Relaxed structures from a DFT study of these cases:
- HfCl4 adsorbed on a full inhibitor layer of butylphosphonic acid (bound by BuPO3H2 → PC4H10O3* + ½ H2; 5.6 per nm²) on bare TiN(100)
- the reaction [C4H9O3P]H* + HfCl4 → [C4H9O3P]HfCl3* + HCl at a full inhibitor layer of butylphosphonic acid (bound by BuPO3H2 → PC4H10O3* + ½ H2; 5.6 per nm²) on bare TiN(100)
- the reaction HfCl4 → HfCl3* + Cl* at a full inhibitor layer of butylphosphonic acid (bound by BuPO3H2 → PC4H10O3* + ½ H2; 5.6 per nm²) on bare TiN(100)
- HfCl4 adsorbed on a full inhibitor layer of butylphosphonic acid (bound by BuPO3H2 → PC4H10O3* + ½ H2; 5.6 per nm²), less one molecule per cell, on bare TiN(100)
- the reaction [C4H9O3P]H* + HfCl4 → [C4H9O3P]HfCl3* + HCl at a full inhibitor layer of butylphosphonic acid (bound by BuPO3H2 → PC4H10O3* + ½ H2; 5.6 per nm²), less one molecule per cell, on bare TiN(100)

They can include metastable forms and reference structures, such as a clean host or a free molecule. Learned potentials proposed many of the starting structures, and made any amorphous part.

A slab (C36H90N80O27P9Ti80), relaxed in r2SCAN+rVV10 with the first 80 atoms held:
322
Lattice="13.3585 0 0 0 13.3585 0 0 0 30" pbc="T T F"
N 0 0 6
N 6.679 0 6
Ti 4.676 0.668 6
Ti 11.355 0.668 6
N 2.672 1.336 6
N 9.351 1.336 6
Ti 0.668 2.004 6
Ti 7.347 2.004 6
N 5.343 2.672 6
N 12.023 2.672 6
Ti 3.34 3.34 6
Ti 10.019 3.34 6
N 1.336 4.008 6
N 8.015 4.008 6
Ti 6.011 4.676 6
Ti 12.691 4.676 6
N 4.008 5.343 6
N 10.687 5.343 6
Ti 2.004 6.011 6
Ti 8.683 6.011 6
N 0 6.679 6
N 6.679 6.679 6
Ti 4.676 7.347 6
Ti 11.355 7.347 6
N 2.672 8.015 6
N 9.351 8.015 6
Ti 0.668 8.683 6
Ti 7.347 8.683 6
N 5.343 9.351 6
N 12.023 9.351 6
Ti 3.34 10.019 6
Ti 10.019 10.019 6
N 1.336 10.687 6
N 8.015 10.687 6
Ti 6.011 11.355 6
Ti 12.691 11.355 6
N 4.008 12.023 6
N 10.687 12.023 6
Ti 2.004 12.691 6
Ti 8.683 12.691 6
Ti 0 0 8.112
Ti 6.679 0 8.112
N 4.676 0.668 8.112
N 11.355 0.668 8.112
Ti 2.672 1.336 8.112
Ti 9.351 1.336 8.112
N 0.668 2.004 8.112
N 7.347 2.004 8.112
Ti 5.343 2.672 8.112
Ti 12.023 2.672 8.112
N 3.34 3.34 8.112
N 10.019 3.34 8.112
Ti 1.336 4.008 8.112
Ti 8.015 4.008 8.112
N 6.011 4.676 8.112
N 12.691 4.676 8.112
Ti 4.008 5.343 8.112
Ti 10.687 5.343 8.112
N 2.004 6.011 8.112
N 8.683 6.011 8.112
Ti 0 6.679 8.112
Ti 6.679 6.679 8.112
N 4.676 7.347 8.112
N 11.355 7.347 8.112
Ti 2.672 8.015 8.112
Ti 9.351 8.015 8.112
N 0.668 8.683 8.112
N 7.347 8.683 8.112
Ti 5.343 9.351 8.112
Ti 12.023 9.351 8.112
N 3.34 10.019 8.112
N 10.019 10.019 8.112
Ti 1.336 10.687 8.112
Ti 8.015 10.687 8.112
N 6.011 11.355 8.112
N 12.691 11.355 8.112
Ti 4.008 12.023 8.112
Ti 10.687 12.023 8.112
N 2.004 12.691 8.112
N 8.683 12.691 8.112
Ti 4.676 0.674 10.232
Ti 11.354 0.66 10.223
Ti 0.666 2.007 10.227
Ti 7.352 2.005 10.223
Ti 3.338 3.337 10.224
Ti 10.019 3.341 10.223
N 8.012 4.005 10.248
Ti 5.998 4.66 10.223
Ti 12.683 4.673 10.226
N 10.69 5.346 10.247
Ti 1.995 6.019 10.241
Ti 8.696 5.986 10.211
N 6.677 6.681 10.233
Ti 11.378 7.349 10.231
Ti 4.651 7.353 10.218
N 9.352 8.015 10.234
Ti 0.682 8.683 10.233
Ti 7.335 8.711 10.214
Ti 3.347 10.02 10.236
Ti 10.029 10.035 10.216
Ti 6.012 11.352 10.221
Ti 12.694 11.354 10.231
Ti 2.008 12.685 10.225
Ti 8.677 12.684 10.227
N 0.003 0 10.255
N 6.679 0 10.258
N 2.671 1.335 10.256
N 9.351 1.333 10.256
N 5.343 2.669 10.253
N 12.02 2.669 10.257
N 1.333 4.011 10.254
N 4 5.345 10.253
N 0.003 6.679 10.261
N 2.67 8.018 10.272
N 5.341 9.351 10.254
N 12.03 9.351 10.258
N 1.34 10.687 10.261
N 8.018 10.689 10.259
N 4.012 12.025 10.264
N 10.688 12.025 10.257
Ti 6.683 6.678 12.209
Ti 9.349 8.012 12.211
N 11.36 0.648 12.283
N 4.669 0.686 12.309
N 0.655 2.02 12.3
N 7.353 1.991 12.287
N 3.344 3.331 12.292
N 10.005 3.353 12.295
Ti 1.327 4.003 12.347
N 5.999 4.702 12.305
N 12.689 4.662 12.296
Ti 3.989 5.349 12.347
Ti 10.671 5.351 12.349
N 1.992 6.029 12.33
N 8.673 6.027 12.33
N 4.692 7.328 12.289
N 11.341 7.366 12.324
N 0.679 8.667 12.301
N 7.36 8.667 12.337
N 3.344 10.038 12.312
N 10.028 9.99 12.282
N 6.023 11.336 12.282
N 12.688 11.369 12.312
N 2.015 12.676 12.288
N 8.675 12.702 12.299
Ti 6.688 0 12.38
Ti 13.356 0.004 12.354
Ti 2.68 1.338 12.374
Ti 9.344 1.335 12.36
Ti 5.347 2.685 12.353
Ti 12.018 2.675 12.378
Ti 8.021 4.022 12.362
Ti 13.347 6.678 12.363
Ti 2.682 8.02 12.427
Ti 5.37 9.346 12.388
Ti 12.034 9.355 12.358
Ti 1.349 10.689 12.383
Ti 8.009 10.668 12.4
Ti 4.012 12.026 12.377
Ti 10.688 12.015 12.384
O 7.857 3.941 14.346
O 10.497 11.857 14.349
O 0.198 0.106 14.434
O 2.484 1.226 14.354
O 9.537 1.381 14.427
O 11.812 2.541 14.358
O 5.554 2.82 14.437
O 1.51 4.064 14.418
O 3.763 5.255 14.439
O 10.794 5.426 14.402
O 2.955 8.136 14.434
O 5.262 9.224 14.364
O 1.192 10.576 14.377
O 8.21 10.716 14.4
O 6.514 13.239 14.354
O 13.096 6.55 14.475
O 12.276 9.442 14.465
O 4.221 12.125 14.468
P 1.303 0.833 15.221
P 10.631 2.121 15.216
P 6.633 3.63 15.182
H 5.111 5.133 15.162
P 11.798 6.228 15.231
H 11.57 8.362 15.202
P 4.067 8.815 15.224
P 0.001 10.213 15.245
P 9.298 11.432 15.192
P 5.325 12.878 15.233
H 8.878 0.161 15.305
H 4.952 1.633 15.263
H 0.829 2.907 15.28
H 10.043 4.171 15.268
P 2.533 4.838 15.257
H 1.039 6.368 15.3
H 12.92 12.308 15.251
H 3.612 10.895 15.37
O 5.984 4.985 15.652
O 11.138 7.573 15.688
O 4.776 0.848 15.864
O 0.727 2.127 15.898
O 10.021 3.4 15.89
O 1.794 6.057 15.892
O 12.759 11.522 15.859
O 8.76 12.729 15.903
H 5.181 6.951 16.029
O 3.523 10.095 15.965
H 10.072 9.437 16.149
H 11.3 0.131 16.274
H 7.396 1.758 16.333
H 3.305 2.89 16.309
H 1.979 12.203 16.314
H 6.019 10.933 16.386
H 12.64 4.399 16.455
C 4.761 7.816 16.536
H 0.644 8.267 16.472
C 11.166 1.157 16.624
C 9.802 10.409 16.56
C 1.847 13.239 16.636
C 7.166 2.778 16.661
C 3.124 3.907 16.669
C 12.064 5.289 16.733
C 0.52 9.325 16.717
C 5.866 11.975 16.68
H 2.843 0.277 16.842
H 12.156 1.547 16.867
H 8.123 3.234 16.918
H 4.103 4.325 16.914
H 5.632 8.399 16.86
H 1.525 9.711 16.913
H 10.716 10.864 16.948
H 6.857 12.392 16.872
H 11.067 4.918 16.976
H 7.882 9.73 17.283
H 2.879 7.289 17.5
H 9.246 0.918 17.604
H 5.28 2.337 17.628
H 1.247 3.548 17.683
C 8.778 10.223 17.677
H 0.001 12.886 17.708
C 3.933 7.398 17.759
H 12.037 9.009 17.807
H 4.056 11.581 17.798
C 10.268 1.195 17.862
C 6.251 2.762 17.88
C 2.252 3.899 17.923
H 0.321 6.188 17.861
C 12.99 9.525 17.948
C 5.005 12.101 17.937
C 0.982 13.325 17.894
C 12.62 5.952 17.985
H 4.272 6.401 18.066
H 12.753 10.587 18.06
H 8.46 11.198 18.058
H 4.771 13.155 18.117
H 0.817 1.017 18.155
H 6.079 3.789 18.223
H 12.094 6.893 18.168
H 10.233 2.216 18.258
H 2.155 4.918 18.309
H 9.733 8.448 18.419
H 10.91 12.605 18.495
H 7.065 0.927 18.616
H 3.017 2 18.565
H 3.616 9.3 18.713
C 9.365 9.401 18.818
H 1.88 11.582 18.761
C 10.784 0.244 18.936
H 12.881 4.05 18.949
C 4.083 8.337 18.949
H 6.048 10.512 18.929
C 6.881 1.938 18.998
C 2.867 3.001 18.99
H 0.617 7.999 19.097
H 5.146 8.547 19.107
C 1.646 12.61 19.063
H 11.783 0.564 19.248
H 7.867 2.351 19.237
H 3.865 3.375 19.232
C 12.425 5.019 19.18
C 0.298 9.036 19.227
H 10.243 9.928 19.208
C 5.723 11.531 19.155
H 11.352 4.822 19.298
H 6.641 12.105 19.33
H 2.61 13.084 19.277
H 1.214 9.613 19.398
H 7.512 8.587 19.599
H 8.883 13.133 19.869
C 8.386 9.142 19.953
H 5.062 1.414 20.054
H 1.03 2.55 20.057
H 2.447 7.497 20.105
H 13.179 12.132 20.124
C 9.871 0.148 20.15
C 3.5 7.753 20.228
C 6.038 1.859 20.261
C 2.044 2.901 20.264
H 11.85 8.531 20.313
H 3.959 10.952 20.277
C 0.791 12.594 20.32
H 0.69 5.813 20.377
C 12.746 9.142 20.442
H 8.029 10.079 20.388
C 4.875 11.529 20.419
C 12.991 5.559 20.483
H 4.031 6.839 20.509
H 9.731 1.125 20.62
H 12.417 10.171 20.602
H 0.603 0.249 20.684
H 5.865 2.851 20.686
H 4.584 12.543 20.704
H 1.961 3.872 20.756
H 12.466 6.46 20.799
H 8.848 8.558 20.752
H 10.281 12.83 20.904
H 6.527 1.249 21.024
H 2.498 2.206 20.974
H 3.578 8.453 21.062
H 1.272 12.034 21.125
H 12.908 4.824 21.287
H 5.419 11.092 21.259
H 13.252 8.81 21.351

A slab (C36Cl4H90HfN80O27P9Ti80), relaxed in r2SCAN+rVV10 with the first 80 atoms held:
327
Lattice="13.3585 0 0 0 13.3585 0 0 0 30" pbc="T T F"
N 0 0 6
N 6.679 0 6
Ti 4.676 0.668 6
Ti 11.355 0.668 6
N 2.672 1.336 6
N 9.351 1.336 6
Ti 0.668 2.004 6
Ti 7.347 2.004 6
N 5.343 2.672 6
N 12.023 2.672 6
Ti 3.34 3.34 6
Ti 10.019 3.34 6
N 1.336 4.008 6
N 8.015 4.008 6
Ti 6.011 4.676 6
Ti 12.691 4.676 6
N 4.008 5.343 6
N 10.687 5.343 6
Ti 2.004 6.011 6
Ti 8.683 6.011 6
N 0 6.679 6
N 6.679 6.679 6
Ti 4.676 7.347 6
Ti 11.355 7.347 6
N 2.672 8.015 6
N 9.351 8.015 6
Ti 0.668 8.683 6
Ti 7.347 8.683 6
N 5.343 9.351 6
N 12.023 9.351 6
Ti 3.34 10.019 6
Ti 10.019 10.019 6
N 1.336 10.687 6
N 8.015 10.687 6
Ti 6.011 11.355 6
Ti 12.691 11.355 6
N 4.008 12.023 6
N 10.687 12.023 6
Ti 2.004 12.691 6
Ti 8.683 12.691 6
Ti 0 0 8.112
Ti 6.679 0 8.112
N 4.676 0.668 8.112
N 11.355 0.668 8.112
Ti 2.672 1.336 8.112
Ti 9.351 1.336 8.112
N 0.668 2.004 8.112
N 7.347 2.004 8.112
Ti 5.343 2.672 8.112
Ti 12.023 2.672 8.112
N 3.34 3.34 8.112
N 10.019 3.34 8.112
Ti 1.336 4.008 8.112
Ti 8.015 4.008 8.112
N 6.011 4.676 8.112
N 12.691 4.676 8.112
Ti 4.008 5.343 8.112
Ti 10.687 5.343 8.112
N 2.004 6.011 8.112
N 8.683 6.011 8.112
Ti 0 6.679 8.112
Ti 6.679 6.679 8.112
N 4.676 7.347 8.112
N 11.355 7.347 8.112
Ti 2.672 8.015 8.112
Ti 9.351 8.015 8.112
N 0.668 8.683 8.112
N 7.347 8.683 8.112
Ti 5.343 9.351 8.112
Ti 12.023 9.351 8.112
N 3.34 10.019 8.112
N 10.019 10.019 8.112
Ti 1.336 10.687 8.112
Ti 8.015 10.687 8.112
N 6.011 11.355 8.112
N 12.691 11.355 8.112
Ti 4.008 12.023 8.112
Ti 10.687 12.023 8.112
N 2.004 12.691 8.112
N 8.683 12.691 8.112
Ti 4.676 0.671 10.234
Ti 11.353 0.663 10.224
Ti 0.668 2.008 10.228
Ti 7.354 2.006 10.229
Ti 3.341 3.338 10.223
Ti 10.021 3.343 10.228
Ti 6.003 4.663 10.219
Ti 12.686 4.674 10.225
Ti 1.998 6.013 10.231
Ti 8.696 5.986 10.219
N 6.681 6.681 10.234
Ti 4.659 7.349 10.217
Ti 11.373 7.345 10.224
N 9.351 8.015 10.236
Ti 0.674 8.684 10.223
Ti 7.333 8.712 10.219
Ti 3.347 10.023 10.239
Ti 10.023 10.036 10.216
Ti 6.013 11.351 10.227
Ti 12.692 11.357 10.228
Ti 2.006 12.685 10.224
Ti 8.676 12.687 10.23
N 0.002 0.002 10.256
N 6.678 0.002 10.259
N 2.672 1.334 10.257
N 9.352 1.335 10.261
N 5.345 2.668 10.255
N 12.023 2.67 10.257
N 1.336 4.009 10.256
N 8.015 4.004 10.251
N 4.005 5.344 10.253
N 10.691 5.345 10.255
N 0.003 6.679 10.256
N 2.67 8.018 10.256
N 5.339 9.35 10.258
N 12.024 9.352 10.252
N 1.338 10.686 10.26
N 8.016 10.69 10.262
N 4.011 12.024 10.262
N 10.686 12.027 10.255
Ti 6.687 6.681 12.215
Ti 9.341 8.011 12.216
N 4.669 0.685 12.312
N 11.36 0.651 12.284
N 0.661 2.021 12.301
N 7.353 1.994 12.302
Ti 5.349 2.687 12.348
N 3.348 3.326 12.285
N 10.011 3.356 12.301
N 6.009 4.701 12.297
N 12.698 4.661 12.288
N 1.998 6.028 12.312
N 8.679 6.026 12.345
N 4.688 7.327 12.292
N 11.335 7.366 12.309
N 0.671 8.669 12.285
N 7.355 8.672 12.343
Ti 12.02 9.353 12.35
N 3.339 10.032 12.326
N 10.021 9.993 12.282
N 6.02 11.332 12.29
N 12.682 11.37 12.304
N 2.012 12.672 12.286
N 8.674 12.707 12.3
Ti 6.686 0.004 12.377
Ti 13.356 0.002 12.356
Ti 2.68 1.335 12.374
Ti 9.349 1.343 12.37
Ti 12.029 2.673 12.38
Ti 1.338 4.013 12.356
Ti 8.021 4.023 12.362
Ti 4.017 5.348 12.37
Ti 10.677 5.351 12.365
Ti -0.001 6.684 12.379
Ti 2.675 8.018 12.354
Ti 5.36 9.336 12.381
Ti 1.34 10.685 12.381
Ti 8.006 10.67 12.407
Ti 4.009 12.017 12.367
Ti 10.687 12.02 12.381
O 2.491 1.201 14.349
O 10.5 11.882 14.344
O 0.196 0.101 14.437
O 9.557 1.426 14.45
O 11.852 2.533 14.351
O 7.854 3.932 14.373
O 1.552 4.095 14.438
O 3.856 5.213 14.364
O 10.883 5.399 14.439
O 13.145 6.601 14.357
O 5.202 9.153 14.409
O 12.202 9.453 14.436
O 1.143 10.558 14.367
O 8.209 10.754 14.405
O 6.503 13.245 14.356
O 5.534 2.857 14.474
O 2.859 8.124 14.47
O 4.224 12.098 14.472
P 1.308 0.818 15.222
P 10.674 2.145 15.231
P 6.696 3.49 15.233
P 2.664 4.811 15.218
P 11.952 6.193 15.209
H 11.573 8.291 15.245
P 3.973 8.843 15.234
P 13.295 10.202 15.219
P 9.303 11.469 15.193
P 5.32 12.87 15.231
H 8.928 0.208 15.306
H 4.899 1.619 15.26
H 0.906 2.911 15.288
H 10.235 4.239 15.318
H 2.223 6.904 15.285
H 3.628 10.946 15.343
H 12.903 12.302 15.267
Cl 7.77 7.76 15.653
O 11.261 7.488 15.773
O 4.741 0.829 15.854
O 0.76 2.125 15.893
O 10.125 3.442 15.915
O 2.11 6.115 15.892
O 3.457 10.142 15.935
O 12.732 11.511 15.864
O 8.771 12.772 15.895
O 6.192 4.819 15.977
H 7.314 1.449 16.23
H 4.591 6.823 16.213
H 10.037 9.465 16.16
H 11.328 0.136 16.283
H 3.319 2.801 16.258
H 12.836 4.291 16.251
H 0.596 8.226 16.325
H 1.962 12.172 16.284
H 5.995 10.926 16.396
C 11.208 1.165 16.63
C 7.227 2.471 16.606
C 3.201 3.826 16.616
C 12.603 5.296 16.618
C 9.807 10.451 16.566
C 1.838 13.202 16.628
C 4.436 7.82 16.664
C 0.42 9.254 16.655
C 5.87 11.975 16.682
H 8.237 2.821 16.824
H 4.202 4.193 16.848
H 0.202 5.788 16.8
H 2.835 0.228 16.852
H 12.205 1.549 16.857
H 1.389 9.678 16.933
H 10.742 10.882 16.929
H 6.874 12.37 16.851
H 5.387 8.274 16.997
Hf 6.817 6.213 17.112
H 7.836 9.983 17.315
H 2.428 7.93 17.459
H 11.881 8.818 17.599
H 9.328 0.866 17.66
H 5.386 2.099 17.681
H 1.341 3.501 17.663
H 10.904 4.631 17.711
C 8.801 10.315 17.707
H 13.323 12.887 17.666
C 3.434 7.762 17.833
H 4.077 11.622 17.843
C 10.335 1.218 17.883
C 6.371 2.526 17.87
C 2.344 3.864 17.88
C 11.789 5.228 17.899
C 12.828 9.294 17.853
C 0.965 13.26 17.883
C 5.035 12.133 17.954
Cl 8.695 5.325 18.106
H 12.61 10.336 18.113
H 4.813 13.193 18.117
H 0.857 0.943 18.207
H 10.246 2.256 18.225
H 6.205 3.564 18.176
H 2.241 4.896 18.228
H 11.452 6.231 18.184
H 3.426 6.746 18.221
H 9.582 8.39 18.242
H 8.632 11.292 18.172
H 3.116 1.994 18.603
H 1.763 11.42 18.64
H 11.081 12.703 18.62
H 7.24 0.768 18.734
C 9.3 9.321 18.749
H 3.268 9.705 18.738
H 12.869 3.588 18.754
H 0.409 7.591 18.759
C 10.924 0.363 19
C 7.033 1.801 19.032
C 2.967 3.014 18.982
C 3.726 8.74 18.971
H 4.801 8.928 19.032
H 6.071 10.555 18.976
C 1.575 12.435 19.011
C 12.539 4.588 19.058
C 0.088 8.598 19.055
H 8.007 2.259 19.233
H 3.965 3.401 19.208
Cl 5.704 6.152 19.195
H 10.22 9.711 19.195
C 5.768 11.587 19.174
H 11.917 0.746 19.256
H 0.092 5.154 19.281
H 0.995 9.141 19.333
H 6.703 12.143 19.313
H 2.555 12.848 19.269
H 7.36 8.617 19.437
C 8.291 9.023 19.847
H 11.624 7.927 20.023
H 13.091 11.917 20.034
H 9.082 13.226 20.037
H 5.204 1.384 20.115
H 1.155 2.534 20.082
H 10.789 3.863 20.115
C 10.058 0.312 20.25
C 6.187 1.825 20.295
C 2.141 2.969 20.259
C 11.676 4.475 20.306
H 2.257 7.788 20.273
C 3.251 8.231 20.332
C 12.523 8.501 20.26
H 4.011 11.096 20.348
C 0.704 12.365 20.257
H 8.027 9.926 20.404
H 8.113 5.094 20.462
C 4.948 11.645 20.455
H 6.032 2.85 20.642
H 11.326 5.455 20.639
H 8.676 8.289 20.558
H 12.207 9.492 20.596
H 0.521 0.003 20.668
H 9.882 1.313 20.653
H 1.989 3.973 20.665
H 3.925 7.464 20.712
H 4.697 12.675 20.718
H 2.637 2.372 21.028
H 1.178 11.766 21.037
H 10.531 13.075 21.034
H 6.664 1.271 21.105
H 12.221 4.018 21.134
H 13.02 8.01 21.099
H 3.214 9.036 21.068
H 5.495 11.213 21.296
Cl 8.171 4.833 21.722

A slab (C36Cl3H89HfN80O27P9Ti80), relaxed in r2SCAN+rVV10 with the first 80 atoms held:
325
Lattice="13.3585 0 0 0 13.3585 0 0 0 30" pbc="T T F"
N 0 0 6
N 6.679 0 6
Ti 4.676 0.668 6
Ti 11.355 0.668 6
N 2.672 1.336 6
N 9.351 1.336 6
Ti 0.668 2.004 6
Ti 7.347 2.004 6
N 5.343 2.672 6
N 12.023 2.672 6
Ti 3.34 3.34 6
Ti 10.019 3.34 6
N 1.336 4.008 6
N 8.015 4.008 6
Ti 6.011 4.676 6
Ti 12.691 4.676 6
N 4.008 5.343 6
N 10.687 5.343 6
Ti 2.004 6.011 6
Ti 8.683 6.011 6
N 0 6.679 6
N 6.679 6.679 6
Ti 4.676 7.347 6
Ti 11.355 7.347 6
N 2.672 8.015 6
N 9.351 8.015 6
Ti 0.668 8.683 6
Ti 7.347 8.683 6
N 5.343 9.351 6
N 12.023 9.351 6
Ti 3.34 10.019 6
Ti 10.019 10.019 6
N 1.336 10.687 6
N 8.015 10.687 6
Ti 6.011 11.355 6
Ti 12.691 11.355 6
N 4.008 12.023 6
N 10.687 12.023 6
Ti 2.004 12.691 6
Ti 8.683 12.691 6
Ti 0 0 8.112
Ti 6.679 0 8.112
N 4.676 0.668 8.112
N 11.355 0.668 8.112
Ti 2.672 1.336 8.112
Ti 9.351 1.336 8.112
N 0.668 2.004 8.112
N 7.347 2.004 8.112
Ti 5.343 2.672 8.112
Ti 12.023 2.672 8.112
N 3.34 3.34 8.112
N 10.019 3.34 8.112
Ti 1.336 4.008 8.112
Ti 8.015 4.008 8.112
N 6.011 4.676 8.112
N 12.691 4.676 8.112
Ti 4.008 5.343 8.112
Ti 10.687 5.343 8.112
N 2.004 6.011 8.112
N 8.683 6.011 8.112
Ti 0 6.679 8.112
Ti 6.679 6.679 8.112
N 4.676 7.347 8.112
N 11.355 7.347 8.112
Ti 2.672 8.015 8.112
Ti 9.351 8.015 8.112
N 0.668 8.683 8.112
N 7.347 8.683 8.112
Ti 5.343 9.351 8.112
Ti 12.023 9.351 8.112
N 3.34 10.019 8.112
N 10.019 10.019 8.112
Ti 1.336 10.687 8.112
Ti 8.015 10.687 8.112
N 6.011 11.355 8.112
N 12.691 11.355 8.112
Ti 4.008 12.023 8.112
Ti 10.687 12.023 8.112
N 2.004 12.691 8.112
N 8.683 12.691 8.112
Ti 4.676 0.672 10.234
Ti 11.352 0.663 10.224
Ti 0.668 2.008 10.227
Ti 7.354 2.007 10.23
Ti 3.342 3.337 10.223
Ti 10.021 3.344 10.228
Ti 6.002 4.663 10.219
Ti 12.685 4.673 10.225
Ti 1.998 6.014 10.231
Ti 8.696 5.985 10.219
N 6.681 6.681 10.234
Ti 4.659 7.348 10.217
Ti 11.372 7.346 10.224
N 9.35 8.015 10.237
Ti 0.675 8.684 10.223
Ti 7.333 8.712 10.22
Ti 3.348 10.024 10.239
Ti 10.024 10.036 10.216
Ti 6.014 11.35 10.227
Ti 12.691 11.358 10.228
Ti 2.007 12.685 10.224
Ti 8.676 12.687 10.231
N 0.002 0.002 10.256
N 6.678 0.001 10.259
N 2.672 1.334 10.256
N 9.352 1.336 10.261
N 5.346 2.668 10.255
N 12.022 2.67 10.257
N 1.336 4.01 10.255
N 8.014 4.005 10.252
N 4.004 5.343 10.253
N 10.691 5.345 10.255
N 0.003 6.679 10.256
N 2.67 8.018 10.256
N 5.339 9.35 10.259
N 12.025 9.353 10.252
N 1.338 10.686 10.259
N 8.016 10.69 10.262
N 4.012 12.024 10.262
N 10.686 12.027 10.256
Ti 6.686 6.681 12.214
Ti 9.342 8.011 12.217
N 4.668 0.686 12.312
N 11.36 0.651 12.284
N 0.661 2.021 12.301
N 7.352 1.994 12.303
Ti 5.348 2.688 12.349
N 3.347 3.326 12.284
N 10.011 3.357 12.302
N 6.008 4.701 12.296
N 12.698 4.662 12.288
N 1.998 6.028 12.311
N 8.678 6.026 12.347
N 4.688 7.326 12.291
N 11.335 7.367 12.308
N 0.671 8.669 12.285
N 7.355 8.671 12.346
Ti 12.021 9.354 12.348
N 3.339 10.032 12.326
N 10.022 9.993 12.282
N 6.02 11.331 12.291
N 12.683 11.371 12.304
N 2.012 12.672 12.286
N 8.674 12.707 12.302
Ti 6.687 0.004 12.377
Ti 13.356 0.002 12.355
Ti 2.68 1.336 12.373
Ti 9.349 1.344 12.368
Ti 12.03 2.674 12.379
Ti 1.336 4.013 12.355
Ti 8.021 4.023 12.365
Ti 4.016 5.347 12.371
Ti 10.677 5.351 12.366
Ti -0.001 6.685 12.378
Ti 2.675 8.018 12.355
Ti 5.361 9.335 12.385
Ti 1.341 10.685 12.379
Ti 8.006 10.669 12.409
Ti 4.008 12.017 12.366
Ti 10.686 12.02 12.382
O 2.491 1.204 14.349
O 10.501 11.88 14.346
O 0.197 0.101 14.437
O 9.557 1.43 14.448
O 11.853 2.535 14.351
O 7.848 3.936 14.377
O 1.55 4.093 14.436
O 3.855 5.21 14.362
O 10.886 5.4 14.443
O 13.145 6.607 14.354
O 5.205 9.144 14.41
O 12.204 9.458 14.435
O 1.147 10.558 14.366
O 8.214 10.745 14.409
O 6.5 13.244 14.355
O 5.527 2.865 14.477
O 2.858 8.122 14.466
O 4.221 12.1 14.469
P 1.309 0.82 15.221
P 10.676 2.145 15.23
P 6.689 3.497 15.238
P 2.662 4.812 15.216
P 11.95 6.204 15.207
H 11.57 8.304 15.237
P 3.974 8.835 15.237
P 13.3 10.202 15.218
P 9.302 11.47 15.195
P 5.316 12.868 15.229
H 8.926 0.214 15.29
H 4.896 1.619 15.261
H 0.904 2.913 15.286
H 10.238 4.24 15.325
H 2.229 6.907 15.278
H 3.623 10.941 15.337
H 12.911 12.304 15.267
O 11.254 7.5 15.762
Cl 7.818 7.779 15.776
O 4.74 0.828 15.854
O 0.759 2.127 15.892
O 10.128 3.44 15.919
O 2.106 6.117 15.883
O 3.457 10.139 15.931
O 12.741 11.512 15.866
O 8.762 12.779 15.879
O 6.196 4.821 15.994
H 7.29 1.441 16.22
H 4.611 6.824 16.22
H 10.019 9.475 16.212
H 11.334 0.133 16.269
H 3.314 2.804 16.261
H 12.852 4.317 16.265
H 0.591 8.222 16.32
H 1.967 12.176 16.285
H 5.997 10.923 16.389
C 11.211 1.159 16.624
C 7.219 2.461 16.601
C 3.196 3.83 16.617
C 12.606 5.321 16.624
C 9.81 10.478 16.587
C 1.84 13.206 16.628
C 4.435 7.819 16.665
C 0.422 9.25 16.651
C 5.868 11.971 16.677
H 8.234 2.797 16.816
H 4.198 4.198 16.846
H 0.199 5.824 16.807
H 6.871 12.369 16.848
H 2.837 0.234 16.853
H 12.205 1.545 16.856
H 1.396 9.665 16.928
H 10.759 10.907 16.915
H 5.379 8.276 17.002
Hf 6.886 6.166 17.167
H 7.861 10.039 17.416
H 2.42 7.877 17.461
H 9.328 0.851 17.646
H 11.88 8.831 17.596
H 5.377 2.113 17.686
H 1.338 3.504 17.665
H 10.91 4.642 17.708
H 13.325 12.89 17.664
C 3.432 7.747 17.834
C 12.831 9.298 17.85
C 8.833 10.406 17.758
H 4.075 11.613 17.835
C 10.335 1.197 17.877
C 6.37 2.521 17.871
C 2.34 3.869 17.881
C 11.783 5.254 17.898
C 5.033 12.124 17.95
C 0.967 13.263 17.883
H 12.623 10.341 18.11
H 4.81 13.183 18.117
H 0.86 0.945 18.209
H 10.249 2.23 18.233
H 6.224 3.559 18.189
H 2.236 4.903 18.227
Cl 8.694 5.2 18.181
H 11.425 6.254 18.169
H 3.458 6.736 18.235
H 8.666 11.41 18.162
H 9.606 8.514 18.417
H 3.132 2.007 18.604
H 1.763 11.419 18.634
H 11.08 12.67 18.581
H 7.193 0.733 18.719
H 3.206 9.695 18.717
H 12.884 3.642 18.779
H 0.398 7.585 18.752
C 9.373 9.494 18.854
C 10.919 0.322 18.98
C 7.03 1.774 19.019
C 2.964 3.023 18.986
C 3.691 8.745 18.962
H 4.76 8.965 19.026
H 6.058 10.538 18.969
C 1.575 12.434 19.009
C 12.536 4.639 19.07
C 0.087 8.595 19.05
H 11.91 0.7 19.25
H 8.023 2.198 19.196
H 3.954 3.424 19.225
Cl 5.777 6.267 19.237
H 10.327 9.901 19.203
C 5.764 11.571 19.168
H 0.077 5.224 19.292
H 0.999 9.128 19.328
H 6.703 12.118 19.306
H 2.556 12.845 19.269
H 7.491 8.853 19.74
H 11.615 7.949 20.021
C 8.435 9.319 20.039
H 13.092 11.909 20.029
H 9.069 13.169 19.995
H 5.209 1.434 20.146
H 1.148 2.507 20.061
H 10.802 3.884 20.131
C 10.047 0.242 20.225
C 6.215 1.831 20.302
C 2.125 2.958 20.254
C 11.67 4.522 20.317
H 2.249 7.744 20.258
C 3.221 8.235 20.324
C 12.526 8.502 20.259
H 4.003 11.096 20.342
C 0.704 12.359 20.254
C 4.945 11.636 20.449
H 8.195 10.281 20.5
H 6.111 2.862 20.649
H 11.294 5.499 20.631
H 12.23 9.495 20.608
H 9.877 1.233 20.654
H 1.95 3.956 20.663
H 3.924 7.505 20.725
H 4.703 12.668 20.712
H 0.52 13.353 20.669
H 8.882 8.682 20.804
H 2.62 2.363 21.024
H 3.134 9.046 21.049
H 1.179 11.757 21.032
H 10.513 12.98 20.994
H 6.685 1.253 21.101
H 13.019 7.993 21.09
H 12.228 4.093 21.151
H 5.489 11.198 21.289
